Relaxed structures from a DFT study of an O vacancy near the interface of amorphous Al2O3 on amorphous InGaZn4O7

They can include metastable forms and reference structures, such as a clean host or a free molecule. Learned potentials proposed many of the starting structures, and made any amorphous part.

A periodic cell (Al52Ga11In11O154Zn44, charge +2), relaxed in r2SCAN:
272
Lattice="11 0 0 0 11 0 0 0 25.5228" pbc="T T T"
O 2.2 0.314 0.046
Al 3.635 1.353 0.034
Zn 3.588 4.372 0.042
Zn 0.559 1.312 0.182
O 5.534 3.89 0.163
O 8.575 7.761 0.22
Al 10.695 4.582 0.338
Zn 2.353 6.893 0.258
Zn 10.549 7.9 0.395
Zn 5.104 8.661 0.389
Ga 6.663 0.511 0.514
In 7.559 5.835 0.624
O 7.02 9.74 0.623
O 3.217 8.812 0.787
Zn 8.629 2.339 1.395
O 3.009 5.591 1.447
O 6.041 7.211 1.453
O 3.968 1.904 1.691
O 10.424 1.574 1.837
O 7.763 4.023 2.039
O 6.891 1.382 2.129
O 10.847 4.489 2.139
O 0.841 7.623 2.089
In 7.743 8.466 2.168
In 5.715 3.213 2.252
Zn 4.475 6.53 2.363
Zn 1.351 5.738 2.539
Zn 2.332 8.884 2.587
O 8.749 6.648 2.664
Zn 10.631 10.921 2.792
Ga 3.04 0.974 2.991
O 1.643 10.703 3.007
O 9.506 9.373 3.103
Zn 0.345 2.804 3.153
O 4.909 4.905 3.324
Zn 10.457 7.658 3.471
In 8.949 4.81 3.61
O 3.795 7.913 3.606
Zn 6.316 0.637 3.842
O 2.166 2.434 3.811
O 6.953 9.567 3.753
O 4.384 10.997 3.796
O 5.476 2.517 4.366
O 1.926 5.489 4.437
Zn 5.187 9.034 4.399
In 3.436 3.881 4.619
O 10.213 3.43 4.705
Ga 8.639 10.034 4.732
O 10.266 0.202 4.831
Zn 5.778 5.791 4.829
O 1.009 8.443 4.792
Zn 1.09 10.417 5
Zn 2.67 7.284 5.076
O 9.935 6.442 5.159
O 7.591 4.982 5.276
O 7.623 0.463 5.416
Zn 4.201 0.569 5.649
O 6.449 7.379 5.657
In 0.383 4.846 5.765
Zn 9.422 1.594 5.965
Ga 8.18 6.757 5.967
O 4.64 4.717 6.059
O 2.375 0.217 6.187
In 6.422 3.222 6.152
O 8.955 8.812 6.186
O 4.903 9.729 6.2
In 10.94 8.001 6.513
O 1.821 3.595 6.67
O 3.289 7.631 6.871
Zn 6.451 10.846 6.865
O 5.285 1.482 7.005
Zn 1.504 1.676 6.989
O 8.2 2.531 7.165
Zn 5.357 8.098 7.233
Zn 2.904 9.583 7.375
O 0.532 6.179 7.458
O 10.701 1.478 7.6
O 0.902 9.313 7.736
O 8.582 6.808 7.847
Zn 4.593 5.102 7.947
O 6.147 3.984 8.164
Zn 2.266 6.794 8.259
In 8.489 8.845 8.375
O 6.623 9.608 8.352
Ga 1.93 3.82 8.539
Zn 4.203 1.198 8.607
Zn 9.703 2.891 8.575
O 5.617 6.728 8.649
Zn 0.151 10.861 8.612
Zn 7.199 5.528 8.722
Zn 6.98 2.353 8.791
O 2.51 2.101 8.897
O 3.854 10.298 8.944
Zn 10.187 5.755 8.966
O 3.072 5.107 9.133
O 0.311 4.004 9.383
O 8.686 4.562 9.422
O 9.494 10.18 9.554
O 5.694 1.379 9.919
O 2.634 7.631 9.95
O 8.551 2.074 10.057
Zn 5.7 10.198 10.094
Zn 4.742 7.261 10.247
O 10.555 7.076 10.33
O 1.147 10.971 10.281
In 2.83 9.676 10.715
Ga 8.552 0.375 10.76
In 2.117 1.701 11.004
Ga 8.378 3.677 11.142
Ga 1.227 7.224 11.08
O 4.747 8.875 11.282
O 7.181 10.374 11.33
Ga 5.407 2.423 11.405
O 6.558 3.894 11.364
Zn 0.371 4.405 11.362
Zn 3.47 4.999 11.372
Zn 10.748 9.937 11.358
O 3.7 3.122 11.487
O 3.481 0.343 11.842
O 9.579 4.941 11.874
O 4.925 6.157 11.912
Zn 9.335 6.929 11.93
O 1.219 8.812 11.99
O 9.781 0.426 12.103
O 0.701 2.686 12.147
O 1.72 5.71 12.055
O 9.435 8.707 12.604
Zn 6.429 5.307 12.784
O 8.454 2.639 12.876
Zn 4.77 7.854 13.004
Zn 7.741 9.615 13.009
O 5.634 1.615 13.146
Ga 10.184 1.953 13.107
Al 4.116 0.521 13.45
O 8.009 6.263 13.566
Zn 0.072 8.621 13.678
O 3.004 7.51 13.846
Zn 9.555 5.154 13.871
Al 1.976 6.051 14.024
Ga 7.114 2.416 14.124
Zn 4.326 3.232 14.133
O 0.168 6.681 14.128
O 6.382 8.342 14.088
Zn 1.576 2.67 14.162
O 2.744 4.412 14.2
O 0.237 1.184 14.342
O 3.197 1.643 14.34
O 6.202 4.083 14.335
O 4.25 9.957 14.337
O 10.521 3.671 14.408
O 7.233 10.662 14.593
O 1.278 9.614 14.831
Al 2.886 8.88 14.945
Al 7.593 7.325 14.973
Al 5.819 9.777 15.261
Al 0.39 10.988 15.544
O 7.82 1.903 15.761
O 9.118 7.797 15.805
O 1.719 5.971 15.899
O 9.729 10.406 15.933
Al 8.157 0.194 15.973
O 4.327 5.709 15.999
Al 0.092 6.742 15.976
Al 10.772 3.773 16.13
Al 2.927 4.473 16.132
Al 5.89 4.784 16.071
O 1.502 3.245 16.247
O 4.615 3.259 16.171
O 6.816 6.383 16.209
O 10.069 5.406 16.542
O 5.346 0.156 16.55
O 3.206 8.371 16.589
O 6.448 8.909 16.689
O 0.902 0.541 17.048
O 7.39 4.156 16.995
O 0.344 8.184 17.048
Al 9.748 8.965 16.971
Al 4.849 1.783 17.111
O 9.855 2.865 17.258
Al 3.565 6.504 17.44
Al 1.629 1.991 17.529
Al 7.962 2.526 17.541
Al 8.561 5.347 17.555
O 7.761 0.046 17.721
Al 6.452 7.462 17.796
Al 1.928 8.634 17.824
O 3.296 1.529 17.935
O 3.048 4.754 17.912
Al 6.111 10.254 17.98
O 6.174 2.326 18.213
O 5.071 6.531 18.439
O 7.816 6.608 18.556
O 2.45 7.198 18.636
O 9.482 9.432 18.666
O 2.223 10.031 18.821
O 1.106 2.941 18.92
O 8.787 1.913 19.121
Al 10.208 3.071 19.114
O 9.197 4.583 19.105
O 5.983 8.816 19.062
Al 8.956 0.15 19.25
Al 3.341 0.33 19.241
O 5.102 0.126 19.322
Al 2.511 4.186 19.467
Al 5.756 3.103 19.724
O 3.951 3.125 20.094
O 6.48 4.694 20.067
O 1.151 5.293 20.075
Al 5.215 5.932 20.099
O 0.735 8.406 20.14
Al 10.008 8.509 20.068
Al 8.203 5.626 20.16
O 10.686 0.25 20.262
Al 2.035 6.961 20.338
Al 1.196 10.138 20.412
O 9.34 7.002 20.48
O 3.587 5.596 20.646
Al 5.049 8.653 20.569
O 7.762 10.802 20.561
O 2.463 0.419 20.783
Al 6.111 0.35 20.858
O 10.549 3.027 20.953
O 3.316 8.353 20.979
O 5.905 2.071 21.151
O 5.87 7.172 21.2
Al 0.589 4.359 21.427
Al 10.754 1.423 21.673
O 9.533 9.191 21.66
O 5.312 9.989 21.669
Al 4.252 2.64 21.842
O 8.385 5.549 22.038
O 2.204 3.762 22.063
O 1.839 6.645 22.146
Al 9.033 7.3 22.204
Al 8.406 10.484 22.237
O 0.972 10.059 22.357
O 9.245 1.124 22.529
Al 3.301 5.348 22.512
Al 2.365 0.316 22.574
Al 2.974 8.091 22.745
O 3.969 1.155 22.78
O 4.724 4.092 22.813
O 1.077 1.605 22.949
O 6.847 0.327 23.012
O 10.811 4.809 22.976
O 7.645 7.935 23.037
Al 5.979 7.237 23.091
O 4.213 6.853 23.176
Al 8.977 4.572 23.336
O 10.435 7.498 23.304
O 7.568 3.381 23.402
Al 10.624 9.322 23.371
Al 5.085 10.579 23.391
O 3.27 9.858 23.507
Al 7.912 1.662 23.552
Al 0.817 6.359 23.651
Al 1.648 3.26 23.776
O 8.972 9.952 23.913
Al 6.052 4.218 23.986
O 2.304 5.108 24.108
O 5.778 8.884 24.119
O 6.525 5.887 24.216
O 1.931 7.885 24.222
Al 7.715 8.895 24.579
O 3.025 2.735 24.756
Al 2.133 9.574 25.024
O 5.066 0.416 25.101
O 0.403 3.152 25.119
O 9.086 4.746 25.124
O 0.306 9.568 25.093
O 8.035 1.483 25.283
O 0.374 6.143 25.435

A periodic cell (Al52Ga11In11O154Zn44, charge +1, net moment 1 μB), relaxed in r2SCAN:
272
Lattice="11 0 0 0 11 0 0 0 25.5228" pbc="T T T"
O 2.185 0.322 0.016
Al 3.625 1.356 0.041
Zn 3.575 4.385 0.053
Zn 0.56 1.336 0.189
O 5.522 3.893 0.17
O 8.569 7.765 0.186
Al 10.686 4.591 0.349
Zn 2.305 6.924 0.302
Zn 10.531 7.91 0.445
Zn 5.092 8.644 0.376
Ga 6.65 0.507 0.511
O 7.008 9.737 0.592
In 7.564 5.83 0.662
O 3.205 8.824 0.782
Zn 8.62 2.319 1.414
O 2.995 5.602 1.448
O 6.007 7.209 1.436
O 3.961 1.884 1.7
O 10.425 1.567 1.828
O 6.877 1.364 2.127
O 7.761 3.988 2.065
O 10.85 4.485 2.141
O 0.842 7.62 2.118
In 7.739 8.459 2.134
In 5.71 3.199 2.269
Zn 4.464 6.524 2.389
Zn 1.345 5.728 2.566
O 8.674 6.604 2.582
Zn 2.36 8.879 2.602
Zn 10.673 10.903 2.767
Ga 3.052 0.963 3.029
O 9.528 9.361 2.995
O 1.663 10.682 3.019
Zn 0.327 2.795 3.163
O 4.882 4.882 3.33
In 8.93 4.825 3.645
Zn 10.482 7.684 3.552
O 3.785 7.908 3.634
O 6.946 9.573 3.693
Zn 6.31 0.611 3.847
O 2.156 2.427 3.808
O 4.387 10.983 3.825
O 5.479 2.498 4.38
O 1.938 5.484 4.446
Zn 5.239 8.964 4.452
In 3.414 3.865 4.644
Ga 8.651 10.016 4.639
O 10.197 3.387 4.708
O 10.287 0.172 4.795
Zn 5.749 5.762 4.843
O 0.957 8.417 4.888
Zn 1.099 10.382 5.03
O 9.936 6.345 5.061
Zn 2.63 7.299 5.111
O 7.561 5.01 5.295
O 7.658 0.434 5.388
O 6.367 7.385 5.619
Zn 4.274 0.543 5.693
In 0.365 4.852 5.745
Zn 9.436 1.573 5.93
Ga 8.152 6.873 5.944
O 8.928 8.67 5.886
In 6.444 3.219 6.149
O 4.629 4.676 6.083
O 2.413 0.216 6.183
O 4.982 9.742 6.226
In 10.79 8.042 6.623
O 1.802 3.583 6.652
O 3.324 7.646 6.884
Zn 6.603 10.76 6.901
O 5.396 1.439 7.044
Zn 1.507 1.65 7
O 8.219 2.511 7.15
Zn 5.407 8.118 7.271
O 0.54 6.198 7.429
Zn 2.909 9.579 7.369
O 10.704 1.448 7.596
O 0.922 9.309 7.747
O 8.636 6.844 7.805
Zn 4.618 5.104 7.963
O 6.174 3.982 8.171
Zn 2.254 6.83 8.247
O 6.68 9.535 8.4
Ga 1.942 3.832 8.51
Zn 4.228 1.204 8.581
Zn 9.71 2.872 8.552
Zn 0.088 10.81 8.613
Zn 7.258 5.532 8.655
O 5.64 6.717 8.66
Zn 6.982 2.315 8.757
O 2.548 2.122 8.884
Zn 10.194 5.746 8.902
O 3.846 10.315 8.941
O 3.074 5.12 9.128
In 8.224 8.508 9.325
O 0.332 3.992 9.371
O 8.719 4.531 9.384
O 9.521 10.151 9.637
O 5.704 1.368 9.94
O 2.649 7.639 9.953
O 8.547 2.064 10.059
Zn 5.664 10.225 10.061
Zn 4.765 7.285 10.245
O 1.14 0.006 10.28
O 10.597 7.056 10.277
In 2.813 9.695 10.704
Ga 8.576 0.375 10.766
In 2.117 1.731 10.981
Ga 8.379 3.692 11.112
Ga 1.233 7.233 11.076
O 7.249 10.226 11.231
Zn 0.36 4.43 11.334
Zn 3.46 5.027 11.31
O 4.735 8.902 11.282
Ga 5.407 2.449 11.393
O 6.56 3.912 11.35
Zn 10.761 9.985 11.381
O 3.702 3.148 11.503
Zn 9.194 6.966 11.749
O 3.47 0.364 11.833
O 9.565 4.978 11.837
O 4.91 6.169 11.909
O 1.213 8.822 11.986
O 0.689 2.705 12.136
O 1.72 5.722 12.063
O 9.733 0.424 12.181
O 9.433 8.676 12.605
Zn 6.437 5.331 12.758
O 8.448 2.673 12.864
Zn 4.762 7.867 12.99
Zn 7.756 9.608 13.006
O 5.645 1.616 13.127
Ga 10.173 1.99 13.114
Al 4.113 0.542 13.434
O 7.994 6.273 13.559
Zn 0.055 8.599 13.667
Zn 9.61 5.248 13.813
O 3.004 7.53 13.85
Al 1.994 6.065 14.029
Ga 7.111 2.444 14.108
Zn 1.573 2.696 14.143
Zn 4.321 3.258 14.099
O 6.362 8.35 14.087
O 2.735 4.425 14.213
O 0.194 6.681 14.17
O 3.198 1.669 14.324
O 6.183 4.098 14.32
O 4.238 9.982 14.33
O 0.225 1.234 14.363
O 10.508 3.72 14.39
O 7.227 10.659 14.579
O 1.258 9.63 14.809
Al 2.872 8.909 14.935
Al 7.581 7.329 14.958
Al 5.805 9.783 15.249
Al 0.38 0.004 15.53
O 7.807 1.911 15.746
O 9.084 7.821 15.807
O 1.768 5.999 15.936
O 9.722 10.425 15.926
Al 8.144 0.203 15.959
O 4.33 5.713 15.998
Al 0.136 6.738 16.008
Al 10.757 3.783 16.111
Al 2.941 4.462 16.137
Al 5.889 4.795 16.056
O 1.49 3.26 16.244
O 4.602 3.267 16.159
O 6.811 6.393 16.207
O 5.34 0.173 16.54
O 10.086 5.424 16.563
O 3.192 8.405 16.582
O 6.41 8.919 16.686
O 0.908 0.541 17.037
O 7.391 4.167 16.976
O 0.337 8.203 17.046
Al 9.737 8.978 16.957
Al 4.84 1.794 17.101
O 9.847 2.872 17.243
Al 3.533 6.508 17.42
Al 1.618 2 17.519
Al 7.957 2.537 17.526
Al 8.553 5.366 17.543
O 7.75 0.049 17.708
Al 6.433 7.472 17.788
Al 1.923 8.657 17.823
O 3.287 1.541 17.929
O 3.052 4.749 17.918
Al 6.096 10.265 17.972
O 6.166 2.341 18.2
O 5.044 6.554 18.431
O 7.795 6.614 18.553
O 2.429 7.207 18.625
O 9.477 9.442 18.656
O 2.218 10.046 18.827
O 1.094 2.944 18.914
O 8.781 1.92 19.105
Al 10.2 3.081 19.105
O 9.18 4.588 19.093
O 5.979 8.83 19.063
Al 8.947 0.157 19.239
Al 3.332 0.35 19.244
O 5.094 0.143 19.317
Al 2.505 4.191 19.474
Al 5.744 3.107 19.715
O 3.942 3.119 20.095
O 6.463 4.701 20.052
O 1.137 5.3 20.069
Al 5.199 5.939 20.084
O 0.727 8.417 20.137
Al 9.999 8.515 20.058
Al 8.189 5.632 20.153
O 10.677 0.263 20.257
Al 2.025 6.968 20.333
Al 1.185 10.15 20.416
O 9.335 7.005 20.466
O 3.574 5.593 20.637
Al 5.042 8.656 20.565
O 7.755 10.812 20.551
O 2.451 0.429 20.786
Al 6.106 0.356 20.858
O 10.538 3.039 20.945
O 3.309 8.351 20.974
O 5.905 2.079 21.144
O 5.86 7.171 21.189
Al 0.573 4.372 21.427
O 9.521 9.197 21.644
Al 10.746 1.437 21.671
O 5.3 9.996 21.659
Al 4.257 2.643 21.843
O 8.374 5.555 22.028
O 2.19 3.773 22.055
O 1.832 6.648 22.141
Al 9.027 7.307 22.191
Al 8.404 10.493 22.227
O 0.955 10.073 22.358
O 9.235 1.136 22.523
Al 3.289 5.348 22.511
Al 2.354 0.326 22.578
Al 2.971 8.087 22.745
O 3.963 1.159 22.773
O 4.717 4.095 22.814
O 1.069 1.62 22.943
O 6.839 0.332 22.998
O 10.792 4.822 22.972
O 7.635 7.944 23.015
Al 5.975 7.232 23.086
O 4.21 6.846 23.164
Al 8.957 4.589 23.344
O 10.432 7.503 23.283
O 7.555 3.388 23.403
Al 10.617 9.321 23.377
Al 5.074 10.577 23.387
O 3.259 9.86 23.496
Al 7.902 1.668 23.553
Al 0.811 6.367 23.656
Al 1.645 3.272 23.778
O 8.966 9.958 23.899
Al 6.042 4.225 24
O 2.29 5.109 24.103
O 5.76 8.881 24.099
O 6.531 5.89 24.216
O 1.932 7.882 24.221
Al 7.708 8.897 24.562
O 3.021 2.742 24.761
Al 2.122 9.576 25.019
O 5.053 0.42 25.09
O 0.397 3.168 25.113
O 9.077 4.746 25.13
O 0.298 9.555 25.096
O 8.021 1.483 25.281
O 0.356 6.158 25.437

A periodic cell (Al52Ga11In11O154Zn44, charge +2), relaxed in HSE06:
272
Lattice="11 0 0 0 11 0 0 0 25.5228" pbc="T T T"
O 2.206 0.319 0.007
Al 3.644 1.352 0.004
Zn 3.593 4.367 0.028
O 5.527 3.864 0.145
Zn 0.568 1.326 0.15
Zn 2.35 6.909 0.236
O 8.586 7.785 0.206
Al 10.715 4.592 0.301
Zn 10.559 7.908 0.367
Zn 5.112 8.67 0.363
Ga 6.67 0.518 0.485
In 7.595 5.861 0.619
O 7.027 9.75 0.597
O 3.22 8.82 0.757
Zn 8.635 2.336 1.373
O 3.015 5.606 1.415
O 6.047 7.224 1.427
O 3.977 1.884 1.665
O 10.434 1.573 1.811
O 7.769 4.024 2.009
O 6.897 1.376 2.099
O 10.869 4.496 2.088
O 0.837 7.622 2.074
In 7.737 8.473 2.137
In 5.734 3.208 2.223
Zn 4.482 6.535 2.337
Zn 1.359 5.739 2.508
O 8.717 6.633 2.611
Zn 2.333 8.888 2.552
Zn 10.62 10.923 2.772
Ga 3.044 0.975 2.969
O 1.645 10.706 2.991
Zn 0.341 2.826 3.122
O 9.489 9.368 3.073
O 4.902 4.895 3.28
Zn 10.443 7.662 3.444
In 8.928 4.816 3.582
O 3.788 7.913 3.584
O 6.946 9.55 3.724
O 4.374 0.015 3.804
Zn 6.302 0.65 3.824
O 2.177 2.446 3.769
O 5.535 2.528 4.318
O 1.912 5.487 4.42
Zn 5.191 9.019 4.393
O 10.205 3.476 4.643
In 3.425 3.897 4.551
Ga 8.615 10.012 4.7
O 10.237 0.184 4.803
Zn 5.773 5.752 4.811
O 0.974 8.436 4.783
Zn 2.645 7.298 5.045
Zn 1.065 10.404 4.968
O 9.896 6.45 5.111
O 7.584 4.966 5.251
O 7.605 0.425 5.408
Zn 4.142 0.506 5.665
In 0.358 4.852 5.734
O 6.421 7.349 5.654
Ga 8.152 6.729 5.94
Zn 9.364 1.51 5.991
O 4.622 4.668 6.004
In 6.398 3.194 6.128
O 2.317 0.181 6.199
O 8.931 8.804 6.162
O 4.896 9.701 6.187
In 10.897 7.987 6.483
O 1.712 3.56 6.653
O 3.23 7.649 6.849
Zn 6.407 10.834 6.849
O 5.239 1.466 6.982
Zn 1.45 1.66 6.977
O 8.156 2.495 7.161
Zn 5.29 8.06 7.234
O 0.436 6.173 7.426
Zn 2.828 9.561 7.398
O 10.648 1.425 7.599
O 0.833 9.26 7.747
O 8.538 6.802 7.818
Zn 4.562 5.069 7.901
O 6.131 3.982 8.114
Zn 2.196 6.781 8.219
In 8.419 8.818 8.305
O 6.593 9.619 8.352
Ga 1.874 3.801 8.519
Zn 4.177 1.178 8.609
Zn 9.677 2.865 8.561
Zn 0.118 10.824 8.611
Zn 7.149 5.545 8.68
O 5.556 6.712 8.675
Zn 6.929 2.355 8.777
O 2.469 2.083 8.885
O 2.993 5.125 8.932
O 3.809 10.276 8.949
Zn 10.163 5.756 9.006
O 0.261 3.978 9.386
O 8.634 4.554 9.381
O 9.424 10.119 9.512
O 5.665 1.384 9.915
O 2.578 7.582 9.944
O 8.519 2.05 10.071
Zn 5.64 10.09 10.098
Zn 4.579 7.066 10.302
O 1.106 10.932 10.278
O 10.543 6.987 10.445
Ga 8.466 0.311 10.676
In 2.795 9.628 10.707
In 2.107 1.654 10.975
Ga 8.346 3.687 11.056
Ga 1.232 7.165 11.122
Zn 10.66 9.786 11.241
O 4.684 8.769 11.265
O 7.105 10.368 11.334
Ga 5.365 2.387 11.419
Zn 0.339 4.362 11.382
O 3.666 3.078 11.467
O 6.568 3.815 11.45
O 3.461 0.295 11.829
O 9.53 4.846 11.885
O 9.689 0.303 12.027
O 4.901 6.099 12.04
O 1.209 8.798 11.954
O 0.647 2.598 12.1
Zn 3.447 4.843 12.134
O 1.637 5.673 12.15
Zn 9.436 6.835 12.187
O 9.433 8.695 12.629
Zn 6.425 5.25 12.847
Ga 10.182 1.756 12.969
Zn 4.756 7.851 13.034
Zn 7.75 9.617 13
O 8.55 2.689 13.076
O 5.6 1.583 13.182
Al 4.055 0.496 13.444
O 8.022 6.144 13.654
Zn 0.122 8.776 13.66
Zn 9.239 4.625 13.853
O 2.968 7.492 13.899
O 2.848 4.473 14.144
Al 1.845 6.065 14.075
O 0.191 6.898 14.13
O 6.432 8.354 14.084
Ga 7.103 2.299 14.181
Zn 1.48 2.72 14.194
O 3.104 1.639 14.278
Zn 4.344 3.112 14.286
O 0.115 1.248 14.386
O 6.22 4.006 14.398
O 4.259 9.953 14.355
O 10.85 3.995 14.474
O 7.248 10.716 14.601
O 1.334 9.745 14.827
Al 7.614 7.305 14.985
Al 2.877 8.886 14.963
Al 5.842 9.794 15.255
Al 0.391 0.058 15.578
O 7.865 1.899 15.834
O 9.106 7.859 15.817
O 1.536 5.809 15.896
Al 10.972 6.857 15.909
Al 8.157 0.188 16.026
O 4.32 5.722 16.031
O 9.745 10.441 15.961
Al 5.907 4.8 16.097
Al 0.017 4.095 16.207
Al 2.972 4.49 16.17
O 6.778 6.417 16.217
O 1.643 3.236 16.262
O 4.641 3.264 16.253
O 5.389 0.191 16.557
O 10.047 5.573 16.64
O 3.182 8.335 16.595
O 6.391 8.91 16.691
O 7.424 4.21 16.991
O 0.356 8.245 17.01
Al 9.755 9.008 16.99
O 0.902 0.595 17.081
Al 4.918 1.788 17.201
O 9.987 3.105 17.227
Al 1.682 2.014 17.547
Al 8.076 2.624 17.511
Al 3.601 6.527 17.492
Al 8.6 5.359 17.621
O 7.778 10.94 17.748
Al 6.463 7.468 17.803
Al 1.917 8.633 17.829
O 3.065 4.799 17.941
O 3.336 1.52 17.96
Al 6.118 10.24 17.982
O 6.265 2.358 18.249
O 5.092 6.545 18.472
O 7.814 6.615 18.583
O 2.453 7.211 18.649
O 9.532 9.425 18.689
O 2.23 10.029 18.817
O 1.172 2.973 18.933
O 8.932 1.878 18.962
Al 10.283 3.11 19.077
O 5.997 8.819 19.075
Al 8.994 0.135 19.23
Al 3.358 0.311 19.244
O 9.169 4.563 19.165
O 5.126 0.141 19.309
Al 2.55 4.214 19.499
Al 5.797 3.124 19.745
O 3.996 3.148 20.099
O 6.492 4.715 20.101
O 1.162 5.308 20.076
Al 5.229 5.942 20.126
Al 10.032 8.503 20.087
Al 8.196 5.641 20.193
O 0.756 8.409 20.154
O 10.707 0.245 20.272
Al 2.045 6.97 20.345
Al 1.208 10.143 20.416
O 9.354 7.003 20.494
Al 5.071 8.655 20.577
O 7.801 10.851 20.553
O 3.598 5.601 20.65
O 2.484 0.408 20.779
Al 6.14 0.361 20.844
O 10.575 3.026 20.925
O 3.342 8.351 20.978
O 5.933 2.078 21.158
O 5.886 7.181 21.217
Al 0.598 4.362 21.415
O 5.334 10.007 21.65
Al 10.776 1.43 21.658
O 9.537 9.197 21.66
Al 4.282 2.647 21.84
O 2.215 3.774 22.043
O 8.381 5.571 22.054
O 1.859 6.65 22.141
Al 9.041 7.311 22.212
Al 8.436 10.511 22.227
O 0.983 10.072 22.356
O 9.268 1.147 22.525
Al 3.308 5.351 22.512
Al 2.381 0.322 22.565
Al 2.997 8.091 22.738
O 3.983 1.163 22.767
O 4.736 4.097 22.814
O 1.097 1.616 22.923
O 6.87 0.334 22.995
O 10.812 4.82 22.953
O 7.657 7.935 23.048
Al 5.993 7.239 23.102
O 4.227 6.851 23.178
Al 8.986 4.586 23.334
O 10.451 7.509 23.292
O 7.581 3.394 23.398
Al 10.64 9.329 23.361
Al 5.099 10.586 23.371
Al 7.925 1.675 23.534
O 3.288 9.864 23.485
Al 0.829 6.365 23.629
Al 1.66 3.265 23.752
O 8.989 9.966 23.899
Al 6.064 4.223 23.991
O 2.309 5.109 24.091
O 5.785 8.895 24.095
O 6.531 5.889 24.234
O 1.941 7.898 24.195
Al 7.728 8.914 24.564
O 3.02 2.734 24.744
Al 2.141 9.582 24.992
O 5.076 0.42 25.074
O 0.403 3.16 25.076
O 9.1 4.766 25.11
O 0.319 9.572 25.076
O 8.039 1.489 25.259
O 0.387 6.155 25.406
